Relaxed structures: NaCaLuH6

One point defect at a time was put into NaCaLuH6: Lu-on-Na antisite; Lu vacancy; Ca-on-Lu antisite. The perfect cell has 54 atoms. Its lattice was held, and the atoms relaxed.

NaCaLuH6 (P-6), relaxed in r2SCAN+D3(BJ):
{"group": "P-6", "cell": {"a": 5.702, "c": 3.363}, "sites": [["Ca", "1f", "2/3", "1/3", 0.5], ["H", "3j", 0.3675, 0.3076, 0], ["H", "3k", 0.1028, 0.4276, 0.5], ["Lu", "1c", "1/3", "2/3", 0], ["Na", "1b", 0, 0, 0.5]]}

A neutral Lu-on-Na antisite in NaCaLuH6 (P-6), 54-atom cell, relaxed in r2SCAN (doubtful: the result may have an error that comes from the set-up or the analysis):
{"group": "R3", "cell": {"a": 9.956, "c": 20.296}, "sites": [["Ca", "9b", 0.0006, 0.6628, 0.0009], ["Ca", "9b", 0.0087, 0.6733, 0.1668], ["H", "9b", 0.0737, 0.8803, 0.9087], ["H", "9b", 0.0748, 0.8792, 0.7583], ["H", "9b", 0.0822, 0.852, 0.5836], ["H", "9b", 0.0847, 0.854, 0.4166], ["H", "9b", 0.0853, 0.854, 0.0839], ["H", "9b", 0.087, 0.858, 0.2499], ["H", "9b", 0.1521, 0.4202, 0.1671], ["H", "9b", 0.1548, 0.416, 0.3326], ["H", "9b", 0.1549, 0.4093, 0.9976], ["H", "9b", 0.1552, 0.4116, 0.8336], ["H", "9b", 0.159, 0.4111, 0.6699], ["H", "9b", 0.1699, 0.4249, 0.5001], ["Lu", "3a", 0, 0, 0.8321], ["Lu", "9b", 0.0029, 0.3336, 0.4164], ["Lu", "9b", 0.0067, 0.336, 0.5837], ["Na", "3a", 0, 0, 0.0078], ["Na", "3a", 0, 0, 0.1698], ["Na", "3a", 0, 0, 0.3295], ["Na", "3a", 0, 0, 0.4933], ["Na", "3a", 0, 0, 0.6581]]}

A neutral Lu-on-Na antisite in NaCaLuH6 (P-6), 54-atom cell, relaxed in PBEsol (doubtful: the result may have an error that comes from the set-up or the analysis):
{"group": "R3", "cell": {"a": 9.871, "c": 20.18}, "sites": [["Ca", "9b", 0.0004, 0.6631, 0.0007], ["Ca", "9b", 0.0086, 0.6733, 0.1668], ["H", "9b", 0.0723, 0.8788, 0.9086], ["H", "9b", 0.0736, 0.8778, 0.7584], ["H", "9b", 0.0817, 0.8515, 0.5835], ["H", "9b", 0.0842, 0.8534, 0.4166], ["H", "9b", 0.0856, 0.8538, 0.0837], ["H", "9b", 0.0876, 0.8575, 0.25], ["H", "9b", 0.1511, 0.4191, 0.1671], ["H", "9b", 0.1537, 0.4085, 0.998], ["H", "9b", 0.154, 0.4151, 0.3326], ["H", "9b", 0.1545, 0.4111, 0.8336], ["H", "9b", 0.158, 0.4103, 0.6695], ["H", "9b", 0.1687, 0.4239, 0.5], ["Lu", "3a", 0, 0, 0.8323], ["Lu", "9b", 0.0033, 0.3343, 0.4165], ["Lu", "9b", 0.0071, 0.3365, 0.5836], ["Na", "3a", 0, 0, 0.0083], ["Na", "3a", 0, 0, 0.1702], ["Na", "3a", 0, 0, 0.3303], ["Na", "3a", 0, 0, 0.4938], ["Na", "3a", 0, 0, 0.6578]]}

A neutral Lu-on-Na antisite in NaCaLuH6 (P-6), 54-atom cell, relaxed in r2SCAN+D3(BJ) (doubtful: the result may have an error that comes from the set-up or the analysis):
{"group": "R3", "cell": {"a": 9.876, "c": 20.177}, "sites": [["Ca", "9b", 0.0004, 0.663, 0.0008], ["Ca", "9b", 0.0088, 0.6736, 0.1668], ["H", "9b", 0.0727, 0.8793, 0.909], ["H", "9b", 0.074, 0.8784, 0.758], ["H", "9b", 0.0811, 0.8529, 0.5835], ["H", "9b", 0.0833, 0.8547, 0.4166], ["H", "9b", 0.0838, 0.8546, 0.0838], ["H", "9b", 0.0857, 0.8582, 0.25], ["H", "9b", 0.1525, 0.4201, 0.1671], ["H", "9b", 0.1553, 0.4163, 0.3327], ["H", "9b", 0.1554, 0.4099, 0.9978], ["H", "9b", 0.1556, 0.4121, 0.8336], ["H", "9b", 0.1591, 0.4116, 0.6696], ["H", "9b", 0.1695, 0.4245, 0.5001], ["Lu", "3a", 0, 0, 0.832], ["Lu", "9b", 0.0025, 0.3334, 0.4164], ["Lu", "9b", 0.0062, 0.3358, 0.5837], ["Na", "3a", 0, 0, 0.008], ["Na", "3a", 0, 0, 0.1698], ["Na", "3a", 0, 0, 0.3298], ["Na", "3a", 0, 0, 0.4938], ["Na", "3a", 0, 0, 0.658]]}

A neutral Ca-on-Lu antisite in NaCaLuH6 (P-6), 54-atom cell, relaxed in r2SCAN:
{"group": "R3", "cell": {"a": 9.956, "c": 20.296}, "sites": [["Ca", "3a", 0, 0, 0.2497], ["Ca", "9b", 0.0008, 0.3356, 0.3336], ["Ca", "9b", 0.0019, 0.3347, 0.4998], ["H", "9b", 0.0583, 0.5132, 0.9165], ["H", "9b", 0.08, 0.5254, 0.084], ["H", "9b", 0.0824, 0.5226, 0.7498], ["H", "9b", 0.0831, 0.5281, 0.2498], ["H", "9b", 0.0836, 0.523, 0.5836], ["H", "9b", 0.0863, 0.525, 0.4162], ["H", "9b", 0.1531, 0.0799, 0.6673], ["H", "9b", 0.1537, 0.0778, 0.4993], ["H", "9b", 0.155, 0.0832, 0.8338], ["H", "9b", 0.1563, 0.0833, 0.9999], ["H", "9b", 0.1631, 0.0827, 0.3386], ["H", "9b", 0.1641, 0.0855, 0.161], ["Lu", "3a", 0, 0, 0.0832], ["Lu", "3a", 0, 0, 0.4165], ["Lu", "3a", 0, 0, 0.5833], ["Lu", "3a", 0, 0, 0.7504], ["Lu", "3a", 0, 0, 0.9171], ["Na", "9b", 0.0008, 0.6654, 0.9999], ["Na", "9b", 0.0031, 0.6686, 0.1668]]}

A neutral Ca-on-Lu antisite in NaCaLuH6 (P-6), 54-atom cell, relaxed in PBEsol:
{"group": "R3", "cell": {"a": 9.871, "c": 20.18}, "sites": [["Ca", "3a", 0, 0, 0.583], ["Ca", "9b", 0.0006, 0.3357, 0.6669], ["Ca", "9b", 0.0021, 0.3348, 0.8331], ["H", "9b", 0.0568, 0.512, 0.2499], ["H", "9b", 0.0801, 0.5246, 0.4171], ["H", "9b", 0.0823, 0.5219, 0.0833], ["H", "9b", 0.0824, 0.527, 0.5832], ["H", "9b", 0.0833, 0.5223, 0.9169], ["H", "9b", 0.0857, 0.5242, 0.7496], ["H", "9b", 0.1522, 0.0786, 0.0006], ["H", "9b", 0.1529, 0.0766, 0.8327], ["H", "9b", 0.1541, 0.0823, 0.1671], ["H", "9b", 0.1553, 0.0826, 0.3333], ["H", "9b", 0.162, 0.0815, 0.6716], ["H", "9b", 0.1629, 0.0843, 0.4946], ["Lu", "3a", 0, 0, 0.0838], ["Lu", "3a", 0, 0, 0.2504], ["Lu", "3a", 0, 0, 0.4165], ["Lu", "3a", 0, 0, 0.7499], ["Lu", "3a", 0, 0, 0.9166], ["Na", "9b", 0.0008, 0.6653, 0.3333], ["Na", "9b", 0.003, 0.6687, 0.5]]}

A neutral Ca-on-Lu antisite in NaCaLuH6 (P-6), 54-atom cell, relaxed in r2SCAN+D3(BJ):
{"group": "R3", "cell": {"a": 9.876, "c": 20.177}, "sites": [["Ca", "3a", 0, 0, 0.2496], ["Ca", "9b", 0.0007, 0.3355, 0.3336], ["Ca", "9b", 0.0018, 0.3347, 0.4998], ["H", "9b", 0.0572, 0.5137, 0.9165], ["H", "9b", 0.0789, 0.5256, 0.0839], ["H", "9b", 0.0812, 0.5231, 0.7499], ["H", "9b", 0.0818, 0.5281, 0.2498], ["H", "9b", 0.0823, 0.5235, 0.5836], ["H", "9b", 0.0851, 0.5254, 0.4162], ["H", "9b", 0.1534, 0.0801, 0.6673], ["H", "9b", 0.1541, 0.0781, 0.4993], ["H", "9b", 0.1554, 0.0834, 0.8338], ["H", "9b", 0.1566, 0.0835, 0], ["H", "9b", 0.1632, 0.083, 0.3384], ["H", "9b", 0.1642, 0.0857, 0.1612], ["Lu", "3a", 0, 0, 0.0833], ["Lu", "3a", 0, 0, 0.4164], ["Lu", "3a", 0, 0, 0.5832], ["Lu", "3a", 0, 0, 0.7504], ["Lu", "3a", 0, 0, 0.9171], ["Na", "9b", 0.0007, 0.6655, 0.9999], ["Na", "9b", 0.0029, 0.6684, 0.1668]]}
